Relaxed point defects in PaB2 (P6/mmm)

Each is one defect in a periodic cell, named by the atoms that it adds and removes. Nearby atoms may have rearranged, and its site needn't be the most stable one. Unless it was free, the lattice is the bulk crystal's, which may come from another functional.

Cu in place of one Pa atom (B36CuPa17), relaxed in r2SCAN:
54
Lattice="9.5421 0 0 -4.771 8.2637 0 4.771 2.7546 8.1953" pbc="T T T"
Cu 4.775 8.267 0.909
B 4.776 0.914 2.01
B 3.183 1.838 2.016
B 6.368 1.838 2.016
B 0.005 3.677 2.016
B 3.18 3.679 2.01
B 6.372 3.679 2.01
B 1.598 4.592 2.008
B 4.776 4.596 2.016
B 7.954 4.592 2.008
B -1.585 6.429 2.016
B 1.594 6.429 2.016
B 0.005 7.351 2.008
B 1.604 0.926 2.081
B 7.947 0.926 2.081
B 9.547 1.85 2.081
B 4.776 6.419 2.081
B 3.176 7.342 2.081
B 6.376 7.342 2.081
Pa 1.597 2.762 4.085
Pa 4.776 2.757 4.054
Pa 7.954 2.762 4.085
Pa 0.005 5.512 4.075
Pa 3.182 5.507 4.085
Pa 6.369 5.507 4.085
Pa -1.58 8.266 4.085
Pa 1.59 8.266 4.085
Pa 4.776 8.266 4.138
B 3.199 3.667 6.119
B 6.352 3.667 6.119
B 9.547 3.675 6.144
B 4.776 4.576 6.121
B 7.954 4.592 6.13
B 11.139 4.592 6.13
B 1.595 6.43 6.144
B 4.776 6.421 6.139
B 7.956 6.43 6.144
B 3.179 7.344 6.148
B 6.373 7.344 6.148
B 9.547 7.35 6.13
B 0.005 9.2 6.119
B 3.178 9.189 6.139
B 6.374 9.189 6.139
B 1.58 10.111 6.121
B 4.776 10.11 6.148
B 7.971 10.111 6.121
Pa 7.898 2.759 8.162
Pa 11.195 2.759 8.162
Pa 3.213 5.46 8.162
Pa 6.338 5.46 8.162
Pa 9.547 5.512 8.174
Pa 1.564 8.316 8.162
Pa 4.776 8.266 8.171
Pa 7.987 8.316 8.162

Cu in place of one B atom (B35CuPa18), relaxed in r2SCAN:
54
Lattice="9.5421 0 0 -4.771 8.2637 0 4.771 2.7546 8.1953" pbc="T T T"
Pa 4.771 2.754 0.006
Pa 3.18 5.509 0.006
Pa 6.362 5.509 0.006
B 1.758 0.821 2.044
B 7.784 0.821 2.044
B 4.771 0.928 2.047
B 3.22 1.819 2.049
B 6.322 1.819 2.049
B 0 3.866 2.044
B 1.595 4.634 2.049
B 7.947 4.634 2.049
B -1.599 6.422 2.047
B 1.599 6.422 2.047
B 0 7.345 2.044
B 3.145 7.32 2.049
B 6.397 7.32 2.049
Cu 9.542 1.836 2.057
B 3.185 3.675 2.052
B 6.357 3.675 2.052
B 4.771 4.591 2.05
B 4.771 6.423 2.052
Pa 1.626 2.775 4.117
Pa 4.771 2.757 4.098
Pa 7.916 2.775 4.117
Pa 0 5.523 4.092
Pa 3.182 5.508 4.098
Pa 6.36 5.508 4.098
Pa 4.771 8.222 4.117
Pa -1.578 8.257 4.092
Pa 1.578 8.257 4.092
B 9.542 3.674 6.136
B 7.956 4.592 6.146
B 11.129 4.592 6.146
B 1.586 6.43 6.134
B 7.956 6.43 6.134
B 3.178 7.348 6.146
B 6.364 7.348 6.146
B 0 9.177 6.134
B 3.18 9.181 6.136
B 6.362 9.181 6.136
B 1.591 10.096 6.146
B 4.771 10.1 6.108
B 7.951 10.096 6.146
B 3.184 3.675 6.17
B 6.358 3.675 6.17
B 4.771 4.591 6.166
B 4.771 6.423 6.17
B 9.542 7.345 6.167
Pa 6.396 5.529 8.182
Pa 12.688 5.529 8.182
Pa 4.771 8.279 8.19
Pa 3.194 11.011 8.19
Pa 6.348 11.011 8.19
Pa 9.542 10.978 8.182
